Relaxed surfaces of Mg3Pt2Al (Fd-3m)

Miller indices refer to the conventional cell with roughly a = 11.8 Å. A slab's termination, or an adsorbate's site, needn't be the most stable one. Unless it was free, the lattice is the bulk crystal's, which may come from another functional.

A (111) slab (16 Al, 48 Mg and 32 Pt atoms), relaxed in RPBE:
96
Lattice="8.4786 0 0 0 14.6854 0 0 0 28.1655" pbc="T T F"
Al 2.12 1.228 7.405
Mg 2.12 4.05 7.765
Mg 0.118 7.281 7.805
Mg 4.121 7.281 7.805
Mg 6.359 11.126 7.809
Mg 4.552 14.495 7.77
Mg 8.166 14.495 7.77
Pt 2.12 14.058 9.135
Pt 0.538 2.159 9.154
Pt 3.701 2.159 9.154
Mg 6.359 1.808 9.31
Mg 4.736 4.652 9.326
Mg 7.982 4.652 9.326
Pt 6.359 6.822 9.283
Mg 2.12 9.121 9.324
Pt 4.836 9.429 9.276
Pt 7.882 9.429 9.276
Mg 0.481 11.915 9.315
Mg 3.758 11.915 9.315
Pt 2.12 6.178 9.354
Pt 6.359 13.402 9.394
Al 2.12 3.731 10.638
Al 4.264 14.675 10.625
Al 8.454 14.675 10.625
Al 0.036 7.316 10.696
Al 4.203 7.316 10.696
Al 6.359 11.031 10.685
Pt 2.12 1.232 11.568
Pt 6.359 8.564 11.723
Mg 4.692 2.715 11.822
Mg 8.026 2.715 11.822
Mg 0.449 10.045 11.837
Mg 3.791 10.045 11.837
Mg 2.12 12.956 11.8
Mg 6.359 5.589 11.854
Pt 6.359 0.562 12.116
Pt 0.583 5.226 12.148
Pt 3.656 5.226 12.148
Pt 2.12 7.88 12.128
Pt 4.825 12.583 12.096
Pt 7.892 12.583 12.096
Mg 0.456 0.286 13.555
Mg 3.783 0.286 13.555
Mg 2.12 3.13 13.579
Mg 4.695 7.582 13.623
Mg 8.023 7.582 13.623
Mg 6.359 10.504 13.601
Al 2.12 6.111 14.104
Al 6.359 13.47 14.061
Mg 0.456 11.999 14.543
Mg 3.784 11.999 14.543
Mg 6.359 1.765 14.587
Mg 4.695 4.609 14.61
Mg 8.023 4.609 14.61
Mg 2.12 9.077 14.565
Pt 2.12 4.333 16.049
Pt 6.359 11.701 16.038
Pt 4.823 14.354 16.017
Pt 7.895 14.354 16.017
Pt 0.586 6.997 16.069
Pt 3.653 6.997 16.069
Mg 0.452 2.18 16.344
Mg 3.787 2.18 16.344
Mg 4.688 9.536 16.328
Mg 8.03 9.536 16.328
Mg 2.12 13.991 16.312
Mg 6.359 6.624 16.365
Pt 2.12 11.016 16.442
Pt 6.359 3.663 16.598
Al 6.359 1.164 17.528
Al 0.025 4.905 17.54
Al 4.215 4.905 17.54
Al 2.12 8.549 17.481
Al 4.276 12.265 17.469
Al 8.442 12.265 17.469
Mg 0.497 0.243 18.84
Mg 3.743 0.243 18.84
Pt 2.12 6.179 18.772
Mg 6.359 10.459 18.841
Pt 6.359 13.403 18.812
Mg 2.12 3.087 18.855
Mg 4.72 7.666 18.85
Mg 7.998 7.666 18.85
Pt 0.597 10.151 18.89
Pt 3.643 10.151 18.89
Pt 2.12 12.758 18.882
Pt 4.777 2.736 19.011
Pt 7.941 2.736 19.011
Pt 6.359 5.522 19.031
Mg 6.359 0.845 20.4
Mg 0.313 5.085 20.395
Mg 3.926 5.085 20.395
Mg 2.12 8.455 20.357
Mg 4.358 12.299 20.361
Mg 8.36 12.299 20.361
Al 6.359 3.667 20.76

A (111) slab with Cl added as an adsorbate (16 Al, 1 Cl, 48 Mg and 32 Pt atoms), relaxed in RPBE with the first 49 atoms held:
97
Lattice="8.4786 0 0 0 14.6854 0 0 0 28.1655" pbc="T T F"
Al 2.12 1.228 6.155
Mg 2.12 4.05 6.515
Mg 4.552 14.495 6.52
Mg 8.166 14.495 6.52
Mg 0.118 7.281 6.555
Mg 4.121 7.281 6.555
Mg 6.359 11.126 6.559
Pt 0.538 2.159 7.904
Pt 3.701 2.159 7.904
Pt 2.12 14.058 7.885
Pt 6.359 6.822 8.033
Pt 4.836 9.429 8.026
Pt 7.882 9.429 8.026
Mg 6.359 1.808 8.06
Mg 4.736 4.652 8.076
Mg 7.982 4.652 8.076
Pt 2.12 6.178 8.104
Mg 2.12 9.121 8.074
Mg 0.481 11.915 8.065
Mg 3.758 11.915 8.065
Pt 6.359 13.402 8.144
Al 2.12 3.731 9.388
Al 0.036 7.316 9.446
Al 4.203 7.316 9.446
Al 6.359 11.031 9.435
Al 4.264 14.675 9.375
Al 8.454 14.675 9.375
Pt 2.12 1.232 10.318
Pt 6.359 8.564 10.473
Mg 4.692 2.715 10.572
Mg 8.026 2.715 10.572
Mg 6.359 5.589 10.604
Mg 0.449 10.045 10.587
Mg 3.791 10.045 10.587
Mg 2.12 12.956 10.55
Pt 4.825 12.583 10.846
Pt 7.892 12.583 10.846
Pt 6.359 0.562 10.866
Pt 0.583 5.226 10.898
Pt 3.656 5.226 10.898
Pt 2.12 7.88 10.878
Mg 0.456 0.286 12.305
Mg 3.783 0.286 12.305
Mg 2.12 3.13 12.329
Mg 4.695 7.582 12.373
Mg 8.023 7.582 12.373
Mg 6.359 10.504 12.351
Al 6.359 13.47 12.811
Al 2.12 6.111 12.854
Mg 6.359 1.766 13.333
Mg 2.12 9.071 13.3
Mg 0.458 11.994 13.288
Mg 3.782 11.994 13.288
Mg 4.682 4.613 13.373
Mg 8.036 4.613 13.373
Pt 2.12 4.332 14.817
Pt 0.566 6.988 14.813
Pt 3.673 6.988 14.813
Pt 6.359 11.7 14.794
Pt 4.809 14.35 14.768
Pt 7.909 14.35 14.768
Mg 2.12 13.981 15.049
Mg 0.438 2.188 15.075
Mg 3.801 2.188 15.075
Mg 6.359 6.611 15.117
Mg 4.685 9.531 15.059
Mg 8.033 9.531 15.059
Pt 2.12 11 15.182
Pt 6.359 3.668 15.338
Al 2.12 8.54 16.202
Al 4.271 12.256 16.207
Al 8.447 12.256 16.207
Al 6.359 1.166 16.262
Al 0.01 4.905 16.344
Al 4.229 4.905 16.344
Pt 2.12 6.151 17.403
Mg 2.12 3.056 17.544
Mg 0.489 0.226 17.581
Mg 3.751 0.226 17.581
Mg 4.707 7.625 17.621
Mg 8.011 7.625 17.621
Pt 0.588 10.128 17.624
Pt 3.651 10.128 17.624
Mg 6.359 10.446 17.586
Pt 2.12 12.735 17.613
Pt 6.359 13.385 17.556
Pt 4.775 2.727 17.753
Pt 7.943 2.727 17.753
Pt 6.359 5.51 17.805
Mg 6.359 0.833 19.139
Mg 2.12 8.4 19.062
Mg 4.355 12.29 19.094
Mg 8.363 12.29 19.094
Mg 0.478 5.039 19.284
Mg 3.761 5.039 19.284
Al 6.359 3.677 19.47
Cl 2.12 4.872 21.159

A (111) slab with Cl added as an adsorbate (16 Al, 1 Cl, 48 Mg and 32 Pt atoms), relaxed in RPBE with the first 49 atoms held:
97
Lattice="8.4786 0 0 0 14.6854 0 0 0 28.1655" pbc="T T F"
Al 2.12 1.228 6.155
Mg 2.12 4.05 6.515
Mg 4.552 14.495 6.52
Mg 8.166 14.495 6.52
Mg 0.118 7.281 6.555
Mg 4.121 7.281 6.555
Mg 6.359 11.126 6.559
Pt 0.538 2.159 7.904
Pt 3.701 2.159 7.904
Pt 2.12 14.058 7.885
Pt 6.359 6.822 8.033
Pt 4.836 9.429 8.026
Pt 7.882 9.429 8.026
Mg 6.359 1.808 8.06
Mg 4.736 4.652 8.076
Mg 7.982 4.652 8.076
Pt 2.12 6.178 8.104
Mg 2.12 9.121 8.074
Mg 0.481 11.915 8.065
Mg 3.758 11.915 8.065
Pt 6.359 13.402 8.144
Al 2.12 3.731 9.388
Al 0.036 7.316 9.446
Al 4.203 7.316 9.446
Al 6.359 11.031 9.435
Al 4.264 14.675 9.375
Al 8.454 14.675 9.375
Pt 2.12 1.232 10.318
Pt 6.359 8.564 10.473
Mg 4.692 2.715 10.572
Mg 8.026 2.715 10.572
Mg 6.359 5.589 10.604
Mg 0.449 10.045 10.587
Mg 3.791 10.045 10.587
Mg 2.12 12.956 10.55
Pt 4.825 12.583 10.846
Pt 7.892 12.583 10.846
Pt 6.359 0.562 10.866
Pt 0.583 5.226 10.898
Pt 3.656 5.226 10.898
Pt 2.12 7.88 10.878
Mg 0.456 0.286 12.305
Mg 3.783 0.286 12.305
Mg 2.12 3.13 12.329
Mg 4.695 7.582 12.373
Mg 8.023 7.582 12.373
Mg 6.359 10.504 12.351
Al 6.359 13.47 12.811
Al 2.12 6.111 12.854
Mg 6.359 1.759 13.337
Mg 2.12 9.067 13.312
Mg 0.447 11.993 13.29
Mg 3.792 11.993 13.29
Mg 4.691 4.612 13.365
Mg 8.027 4.612 13.365
Pt 2.12 4.337 14.816
Pt 0.582 7.004 14.835
Pt 3.658 7.004 14.835
Pt 6.359 11.688 14.778
Pt 4.798 14.349 14.751
Pt 7.92 14.349 14.751
Mg 2.12 13.967 15.045
Mg 0.451 2.18 15.082
Mg 3.788 2.18 15.082
Mg 6.359 6.622 15.118
Mg 4.674 9.544 15.065
Mg 8.044 9.544 15.065
Pt 2.12 11.009 15.178
Pt 6.359 3.663 15.345
Al -0.001 12.258 16.221
Al 4.24 12.258 16.221
Al 6.359 1.177 16.269
Al 0.016 4.89 16.293
Al 4.223 4.89 16.293
Al 2.12 8.571 16.252
Pt 6.359 13.432 17.274
Pt 2.12 6.171 17.518
Mg 6.359 10.463 17.527
Mg 0.502 0.217 17.554
Mg 3.737 0.217 17.554
Mg 2.12 3.074 17.608
Mg 4.713 7.659 17.606
Mg 8.005 7.659 17.606
Pt 0.58 10.179 17.673
Pt 3.66 10.179 17.673
Pt 2.12 12.719 17.688
Pt 4.771 2.697 17.764
Pt 7.947 2.697 17.764
Pt 6.359 5.509 17.787
Mg 0.303 5.076 19.139
Mg 3.937 5.076 19.139
Mg 2.12 8.454 19.11
Mg 4.559 12.39 19.136
Mg 8.158 12.39 19.136
Mg 6.359 0.654 19.194
Al 6.359 3.6 19.475
Cl 6.359 13.378 21.012

A (111) slab with Cl added as an adsorbate (16 Al, 1 Cl, 48 Mg and 32 Pt atoms), relaxed in RPBE with the first 49 atoms held:
97
Lattice="8.4786 0 0 0 14.6854 0 0 0 28.1655" pbc="T T F"
Al 2.12 1.228 6.155
Mg 2.12 4.05 6.515
Mg 4.552 14.495 6.52
Mg 8.166 14.495 6.52
Mg 0.118 7.281 6.555
Mg 4.121 7.281 6.555
Mg 6.359 11.126 6.559
Pt 0.538 2.159 7.904
Pt 3.701 2.159 7.904
Pt 2.12 14.058 7.885
Pt 6.359 6.822 8.033
Pt 4.836 9.429 8.026
Pt 7.882 9.429 8.026
Mg 6.359 1.808 8.06
Mg 4.736 4.652 8.076
Mg 7.982 4.652 8.076
Pt 2.12 6.178 8.104
Mg 2.12 9.121 8.074
Mg 0.481 11.915 8.065
Mg 3.758 11.915 8.065
Pt 6.359 13.402 8.144
Al 2.12 3.731 9.388
Al 0.036 7.316 9.446
Al 4.203 7.316 9.446
Al 6.359 11.031 9.435
Al 4.264 14.675 9.375
Al 8.454 14.675 9.375
Pt 2.12 1.232 10.318
Pt 6.359 8.564 10.473
Mg 4.692 2.715 10.572
Mg 8.026 2.715 10.572
Mg 6.359 5.589 10.604
Mg 0.449 10.045 10.587
Mg 3.791 10.045 10.587
Mg 2.12 12.956 10.55
Pt 4.825 12.583 10.846
Pt 7.892 12.583 10.846
Pt 6.359 0.562 10.866
Pt 0.583 5.226 10.898
Pt 3.656 5.226 10.898
Pt 2.12 7.88 10.878
Mg 0.456 0.286 12.305
Mg 3.783 0.286 12.305
Mg 2.12 3.13 12.329
Mg 4.695 7.582 12.373
Mg 8.023 7.582 12.373
Mg 6.359 10.504 12.351
Al 6.359 13.47 12.811
Al 2.12 6.111 12.854
Mg 6.359 1.757 13.333
Mg 2.12 9.076 13.301
Mg 0.458 11.994 13.286
Mg 3.781 11.994 13.286
Mg 4.686 4.607 13.354
Mg 8.032 4.607 13.354
Pt 2.12 4.333 14.818
Pt 0.575 6.994 14.819
Pt 3.665 6.994 14.819
Pt 6.359 11.704 14.794
Pt 4.81 14.351 14.769
Pt 7.908 14.351 14.769
Mg 0.441 2.187 15.102
Mg 3.799 2.187 15.102
Mg 6.359 6.603 15.114
Mg 4.685 9.537 15.055
Mg 8.033 9.537 15.055
Mg 2.12 13.986 15.051
Pt 2.12 11.007 15.182
Pt 6.359 3.663 15.31
Al 2.12 8.546 16.21
Al 4.264 12.259 16.203
Al 8.454 12.259 16.203
Al 6.359 1.175 16.262
Al 0.005 4.884 16.282
Al 4.234 4.884 16.282
Pt 2.12 6.172 17.474
Pt 6.359 13.373 17.531
Mg 0.489 0.246 17.583
Mg 3.751 0.246 17.583
Mg 2.12 3.063 17.608
Mg 4.736 7.632 17.588
Mg 7.982 7.632 17.588
Pt 0.585 10.132 17.62
Pt 3.655 10.132 17.62
Mg 6.359 10.451 17.579
Pt 2.12 12.749 17.613
Pt 4.806 2.743 17.804
Pt 7.912 2.743 17.804
Pt 6.359 5.456 17.816
Mg 6.359 0.799 19.119
Mg 0.331 5.097 19.111
Mg 3.909 5.097 19.111
Mg 2.12 8.432 19.077
Mg 4.357 12.296 19.088
Mg 8.361 12.296 19.088
Al 6.359 3.65 19.59
Cl 6.359 3.592 21.802

A (111) slab (16 Al, 48 Mg and 32 Pt atoms), relaxed in r2SCAN:
96
Lattice="8.351 0 0 0 14.4643 0 0 0 27.9571" pbc="T T F"
Al 2.088 1.213 7.406
Mg 2.088 3.998 7.77
Mg 0.113 7.175 7.809
Mg 4.062 7.175 7.809
Mg 6.263 10.952 7.813
Mg 4.484 14.275 7.776
Mg 8.042 14.275 7.776
Pt 0.536 2.124 9.122
Pt 3.64 2.124 9.122
Pt 2.088 13.855 9.106
Mg 6.263 1.78 9.281
Mg 4.658 4.585 9.302
Mg 7.868 4.585 9.302
Pt 2.088 6.091 9.333
Pt 6.263 6.727 9.262
Mg 2.088 8.978 9.302
Pt 4.768 9.285 9.253
Pt 7.758 9.285 9.253
Mg 0.471 11.74 9.292
Mg 3.704 11.74 9.292
Pt 6.263 13.197 9.369
Al 2.088 3.668 10.588
Al 0.035 7.205 10.65
Al 4.14 7.205 10.65
Al 6.263 10.865 10.637
Al 4.197 14.458 10.576
Al 8.329 14.458 10.576
Pt 2.088 1.213 11.498
Mg 4.615 2.67 11.747
Mg 7.912 2.67 11.747
Pt 6.263 8.435 11.664
Mg 2.088 12.77 11.725
Mg 6.263 5.511 11.783
Mg 0.434 9.89 11.765
Mg 3.741 9.89 11.765
Pt 6.263 0.547 12.036
Pt 4.754 12.394 12.019
Pt 7.772 12.394 12.019
Pt 0.579 5.149 12.07
Pt 3.596 5.149 12.07
Pt 2.088 7.763 12.053
Mg 0.442 0.282 13.455
Mg 3.733 0.282 13.455
Mg 2.088 3.087 13.481
Mg 4.618 7.46 13.525
Mg 7.909 7.46 13.525
Mg 6.263 10.357 13.501
Al 2.088 6.019 14.001
Al 6.263 13.267 13.956
Mg 0.442 11.825 14.432
Mg 3.733 11.825 14.432
Mg 6.263 1.734 14.476
Mg 4.618 4.54 14.502
Mg 7.909 4.54 14.502
Mg 2.088 8.929 14.456
Pt 2.088 4.274 15.921
Pt 0.579 6.891 15.938
Pt 3.597 6.891 15.938
Pt 6.263 11.523 15.905
Pt 4.755 14.137 15.887
Pt 7.772 14.137 15.887
Mg 0.439 2.151 16.21
Mg 3.736 2.151 16.21
Mg 6.263 6.516 16.232
Mg 4.61 9.396 16.192
Mg 7.917 9.396 16.192
Mg 2.088 13.774 16.175
Pt 2.088 10.85 16.293
Pt 6.263 3.608 16.459
Al 2.088 8.421 17.321
Al 4.211 12.08 17.307
Al 8.316 12.08 17.307
Al 6.263 1.153 17.369
Al 0.022 4.827 17.382
Al 4.154 4.827 17.382
Pt 2.088 6.089 18.588
Pt 6.263 13.195 18.624
Mg 0.483 0.236 18.655
Mg 3.693 0.236 18.655
Mg 2.088 3.041 18.676
Mg 4.647 7.546 18.666
Mg 7.88 7.546 18.666
Pt 0.593 10.001 18.704
Pt 3.582 10.001 18.704
Mg 6.263 10.308 18.655
Pt 2.088 12.559 18.695
Pt 4.711 2.697 18.835
Pt 7.815 2.697 18.835
Pt 6.263 5.43 18.851
Mg 2.088 8.334 20.144
Mg 4.289 12.11 20.148
Mg 8.238 12.11 20.148
Mg 6.263 0.824 20.187
Mg 0.309 5.01 20.181
Mg 3.867 5.01 20.181
Al 6.263 3.609 20.551

A (110) slab (12 Al, 36 Mg and 24 Pt atoms), relaxed in r2SCAN with the first 24 atoms held:
72
Lattice="8.351 0 0 0 11.8101 0 0 0 25.3359" pbc="T T F"
Pt 2.088 5.497 11.335
Pt 6.263 6.313 11.335
Mg 4.611 1.476 11.477
Mg 7.916 1.476 11.477
Mg 0.435 10.334 11.477
Mg 3.74 10.334 11.477
Al 2.088 2.953 11.913
Al 6.263 8.858 11.913
Mg 4.611 4.429 12.348
Mg 7.916 4.429 12.348
Mg 0.435 7.381 12.348
Mg 3.74 7.381 12.348
Pt 2.088 0.408 12.49
Pt 6.263 11.402 12.49
Al 0 0 14
Al 4.175 0 14
Mg 6.263 2.092 14
Pt 0.577 2.544 14
Pt 3.598 2.544 14
Mg 2.088 5.044 14
Mg 6.263 6.766 14
Pt 4.753 9.266 14
Pt 7.774 9.266 14
Mg 2.088 9.718 14
Pt 2.088 0.542 7.4
Mg 4.595 4.498 7.378
Mg 7.931 4.498 7.378
Mg 0.42 7.312 7.378
Mg 3.756 7.312 7.378
Pt 6.263 11.268 7.4
Al 2.088 2.978 7.753
Al 6.263 8.832 7.753
Mg 4.605 1.449 8.049
Mg 7.921 1.449 8.049
Mg 0.43 10.361 8.049
Mg 3.746 10.361 8.049
Pt 2.088 5.455 8.28
Pt 6.263 6.355 8.28
Pt 0.555 3.341 9.816
Pt 3.62 3.341 9.816
Mg 6.263 3.798 9.812
Mg 2.088 8.012 9.812
Pt 4.731 8.469 9.816
Pt 7.796 8.469 9.816
Mg 2.088 0.903 9.881
Al 0 5.905 9.857
Al 4.175 5.905 9.857
Mg 6.263 10.907 9.881
Pt 2.088 0.435 15.602
Mg 4.635 4.398 15.614
Mg 7.891 4.398 15.614
Mg 0.46 7.412 15.614
Mg 3.716 7.412 15.614
Pt 6.263 11.375 15.602
Al 2.088 3.009 16.02
Al 6.263 8.801 16.02
Mg 4.631 1.458 16.573
Mg 7.895 1.458 16.573
Mg 0.456 10.352 16.573
Mg 3.72 10.352 16.573
Pt 2.088 5.578 16.658
Pt 6.263 6.232 16.658
Pt 0.554 3.468 17.962
Pt 3.622 3.468 17.962
Pt 4.729 8.342 17.962
Pt 7.797 8.342 17.962
Al 0 5.905 18.077
Al 4.175 5.905 18.077
Mg 2.088 1.249 18.235
Mg 6.263 10.561 18.235
Mg 6.263 3.695 18.268
Mg 2.088 8.115 18.268

A (511) slab (20 Al, 60 Mg and 40 Pt atoms), relaxed in r2SCAN with the first 37 atoms held:
120
Lattice="8.351 0 0 -4.1755 21.6965 0 0 0 25.3517" pbc="T T F"
Mg 0.435 6.01 10.735
Mg 3.74 6.01 10.735
Pt -0.577 12.968 10.745
Pt 4.753 12.968 10.745
Mg 2.088 8.605 10.829
Mg 6.263 4.252 10.877
Mg 0.435 18.867 11.303
Mg 3.74 18.867 11.303
Pt 2.088 1.343 11.373
Al -2.088 14.866 11.706
Pt 6.263 6.693 12.038
Mg 0.435 10.865 12.108
Mg 3.74 10.865 12.108
Mg 2.088 3.784 12.534
Mg 2.088 21.127 12.582
Mg 4.611 2.026 12.676
Mg 7.916 2.026 12.676
Pt -0.577 16.764 12.667
Pt 4.753 16.764 12.667
Pt 2.088 6.471 12.824
Al 0 8.036 12.842
Al 4.175 8.036 12.842
Al -2.088 18.884 12.842
Pt 6.263 9.6 12.861
Mg 0.435 14.045 13.008
Mg 3.74 14.045 13.008
Pt -3.598 21.004 13.018
Pt -0.577 21.004 13.018
Mg 2.088 16.641 13.102
Mg -2.088 12.288 13.15
Mg -0.435 5.206 13.576
Mg 4.611 5.206 13.576
Pt 2.088 9.378 13.646
Al 2.088 1.205 13.979
Pt -2.088 14.729 14.311
Mg 0.435 18.901 14.381
Mg 3.74 18.901 14.381
Al 2.088 20.843 7.278
Mg -0.353 16.418 7.648
Mg 4.528 16.418 7.648
Pt 2.088 12.453 7.754
Mg 2.088 4.87 8.093
Mg 0.465 7.437 8.14
Mg 3.71 7.437 8.14
Mg 6.263 9.467 8.068
Al 6.263 2.807 8.24
Mg 2.088 0.656 8.326
Pt 4.729 0.744 8.292
Pt 7.798 0.744 8.292
Al -0.045 13.594 8.256
Al 4.22 13.594 8.256
Pt -2.088 12.061 8.446
Pt 2.088 15.248 8.4
Mg -3.773 19.753 8.431
Mg -0.402 19.753 8.431
Pt -0.62 4.907 8.6
Pt 4.795 4.907 8.6
Mg 2.088 17.903 8.606
Mg 0.427 10.777 8.888
Mg 3.748 10.777 8.888
Pt -2.088 14.972 9.046
Al 6.263 6.78 9.423
Mg 0.455 2.806 9.786
Mg 3.721 2.806 9.786
Pt 2.088 20.306 9.819
Mg -2.088 17.451 10.199
Pt -0.56 8.681 10.32
Pt 4.736 8.681 10.32
Mg 2.088 13.064 10.291
Mg 0.411 15.655 10.418
Mg 3.764 15.655 10.418
Pt -2.088 20.125 10.529
Al 0.024 0.01 10.576
Al 4.151 0.01 10.576
Pt 6.263 1.584 10.644
Al 6.263 10.823 10.589
Mg 2.088 11.831 14.784
Pt 0.557 3.094 14.871
Pt 3.618 3.094 14.871
Mg 6.263 7.465 14.878
Mg -0.424 10.076 14.895
Mg 4.6 10.076 14.895
Pt 2.088 14.474 14.986
Al 2.088 5.238 15.073
Al -0.014 16.081 15.074
Al 4.189 16.081 15.074
Mg 4.597 0.415 15.248
Mg 7.929 0.415 15.248
Pt -2.088 17.638 15.171
Mg 6.263 3.013 15.363
Pt 0.566 7.398 15.36
Pt 3.61 7.398 15.36
Mg -2.088 20.312 15.477
Mg -0.44 13.318 15.925
Mg 4.616 13.318 15.925
Pt 2.088 17.447 15.926
Al 2.088 9.312 16.25
Pt 2.088 1.095 16.623
Mg -0.429 5.298 16.774
Mg 4.604 5.298 16.774
Mg 2.088 19.887 17.022
Pt 0.613 11.185 17.057
Pt 3.562 11.185 17.057
Pt 2.088 3.995 17.198
Pt 6.263 0.835 17.274
Pt 0.596 15.378 17.318
Pt 3.579 15.378 17.318
Mg -2.088 15.498 17.258
Mg -0.308 17.998 17.251
Mg 4.483 17.998 17.251
Al 0.041 2.477 17.384
Al 4.135 2.477 17.384
Al 2.088 13.269 17.419
Mg -0.467 8.66 17.518
Mg 4.643 8.66 17.518
Mg 2.088 6.598 17.583
Mg -2.088 11.219 17.561
Pt 6.263 3.619 17.903
Mg -3.831 21.364 18.028
Mg -0.344 21.364 18.028

A (100) slab (8 Al, 24 Mg and 16 Pt atoms), relaxed in r2SCAN with the first 19 atoms held:
48
Lattice="8.351 0 0 0 8.351 0 0 0 25.5145" pbc="T T F"
Pt 2.088 2.665 10.565
Pt 2.088 5.686 10.565
Al 0 4.175 10.973
Al 4.175 4.175 10.973
Pt 6.263 2.665 11.381
Pt 6.263 5.686 11.381
Mg 6.263 0 11.834
Mg 0.435 1.652 12.449
Mg 3.74 1.652 12.449
Mg 0.435 6.698 12.449
Mg 3.74 6.698 12.449
Mg 2.088 4.175 13.065
Pt 4.753 4.175 13.518
Pt 7.774 4.175 13.518
Al 6.263 2.088 13.926
Al 6.263 6.263 13.926
Pt 4.753 0 14.334
Pt 7.774 0 14.334
Mg 2.088 0 14.786
Mg 6.263 0 7.401
Pt 0.652 0 7.81
Pt 3.524 0 7.81
Al 2.088 2.139 7.947
Al 2.088 6.212 7.947
Pt 0.615 4.175 8.556
Pt 3.56 4.175 8.556
Mg 6.263 4.175 8.66
Mg 4.594 1.74 9.436
Mg 7.932 1.74 9.436
Mg 4.594 6.611 9.436
Mg 7.932 6.611 9.436
Mg 2.088 0 10.104
Mg 0.427 2.504 15.375
Mg 3.748 2.504 15.375
Mg 0.427 5.847 15.375
Mg 3.748 5.847 15.375
Mg 6.263 4.175 16.014
Pt 6.263 1.473 16.498
Pt 6.263 6.878 16.498
Al 0.026 0 16.879
Al 4.149 0 16.879
Pt 2.088 1.497 17.23
Pt 2.088 6.854 17.23
Mg 2.088 4.175 17.706
Mg 4.551 2.516 18.247
Mg 7.976 2.516 18.247
Mg 4.551 5.835 18.247
Mg 7.976 5.835 18.247

A (111) slab (8 Al, 24 Mg and 16 Pt atoms), relaxed in r2SCAN with the first 20 atoms held:
48
Lattice="8.351 0 0 -4.1755 7.2322 0 0 0 27.4602" pbc="T T F"
Pt 6.263 1.205 11.567
Mg 0.435 2.662 11.777
Mg 3.74 2.662 11.777
Mg 2.088 5.524 11.777
Pt 2.088 0.539 12.038
Pt -0.577 5.155 12.038
Pt 4.753 5.155 12.038
Mg 4.611 0.251 13.482
Mg 7.916 0.251 13.482
Mg 6.263 3.113 13.482
Al -2.088 6.027 13.979
Mg 2.088 1.708 14.475
Mg 0.435 4.57 14.475
Mg 3.74 4.57 14.475
Pt -2.088 4.283 15.919
Pt -3.598 6.899 15.919
Pt -0.577 6.899 15.919
Mg -0.435 2.159 16.18
Mg 4.611 2.159 16.18
Mg 2.088 6.529 16.18
Al 6.263 1.205 7.408
Mg -2.088 3.974 7.811
Mg -3.866 7.053 7.811
Mg -0.31 7.053 7.811
Pt -0.542 2.098 9.142
Pt 4.717 2.098 9.142
Pt 2.088 6.652 9.142
Mg 2.088 1.778 9.33
Mg 0.496 4.535 9.33
Mg 3.68 4.535 9.33
Pt -2.088 6.027 9.445
Al -2.088 3.624 10.612
Al -4.168 7.228 10.612
Al -0.007 7.228 10.612
Pt 2.088 3.616 16.35
Al 2.088 1.146 17.352
Al -0.051 4.851 17.352
Al 4.226 4.851 17.352
Mg 4.64 0.268 18.694
Mg 7.887 0.268 18.694
Pt 0.586 2.749 18.719
Pt 3.589 2.749 18.719
Mg 6.263 3.08 18.694
Pt 2.088 5.35 18.719
Pt -2.088 6.027 18.733
Mg 2.088 1.095 20.186
Mg -0.095 4.876 20.186
Mg 4.271 4.876 20.186

A (311) slab (12 Al, 36 Mg and 24 Pt atoms), relaxed in r2SCAN with the first 27 atoms held:
72
Lattice="8.351 0 0 -4.1755 13.8485 0 0 0 24.8909" pbc="T T F"
Mg 2.088 8.446 10.609
Al -2.088 10.701 10.721
Mg 2.088 12.957 10.833
Pt -3.598 12.764 11.242
Pt -0.577 12.764 11.242
Mg -0.435 1.653 11.352
Mg 4.611 1.653 11.352
Mg 2.088 3.41 11.499
Pt 6.263 6.361 11.488
Pt 2.088 6.013 12.226
Mg 0.435 10.465 12.242
Mg 3.74 10.465 12.242
Al 2.088 0.629 12.501
Al 0 7.554 12.501
Al 4.175 7.554 12.501
Mg -0.435 4.642 12.761
Mg 4.611 4.642 12.761
Pt -2.088 9.094 12.776
Pt 2.088 8.746 13.515
Mg -2.088 11.698 13.503
Mg 0.435 13.455 13.651
Mg 3.74 13.455 13.651
Pt 0.577 2.344 13.761
Pt 3.598 2.344 13.761
Mg 6.263 2.151 14.17
Al 2.088 4.406 14.282
Mg 6.263 6.662 14.393
Al 6.263 3.305 7.329
Mg 2.088 5.213 7.326
Mg 0.464 7.744 7.806
Mg 3.711 7.744 7.806
Pt -0.545 5.176 7.851
Pt 4.72 5.176 7.851
Mg -2.088 9.767 8.037
Pt 2.088 12.751 8.225
Mg 0.469 2.832 8.612
Mg 3.707 2.832 8.612
Pt -2.088 12.276 8.809
Al 6.263 6.859 8.926
Al -4.125 13.803 8.907
Al -0.05 13.803 8.907
Pt 6.263 1.588 9.126
Mg 0.424 10.925 9.064
Mg 3.752 10.925 9.064
Pt 2.088 1.183 9.923
Mg 6.263 4.133 10.017
Pt -0.568 8.626 10.122
Pt 4.744 8.626 10.122
Mg 0.428 5.893 10.158
Mg 3.748 5.893 10.158
Mg -0.413 9.209 14.842
Mg 4.589 9.209 14.842
Pt 0.557 6.468 14.86
Pt 3.619 6.468 14.86
Pt 2.088 0.029 15.116
Mg 2.088 10.987 15.152
Pt 2.088 13.588 15.7
Mg -0.429 4.178 15.944
Mg 4.605 4.178 15.944
Al 2.088 8.181 16.035
Al 0.057 1.305 16.102
Al 4.118 1.305 16.102
Pt 2.088 2.832 16.187
Mg -0.343 12.279 16.443
Mg 4.519 12.279 16.443
Pt 6.263 2.342 16.788
Mg 2.088 5.329 16.977
Pt 0.578 9.844 17.126
Pt 3.598 9.844 17.126
Mg -0.465 7.348 17.195
Mg 4.641 7.348 17.195
Mg -2.088 9.893 17.601
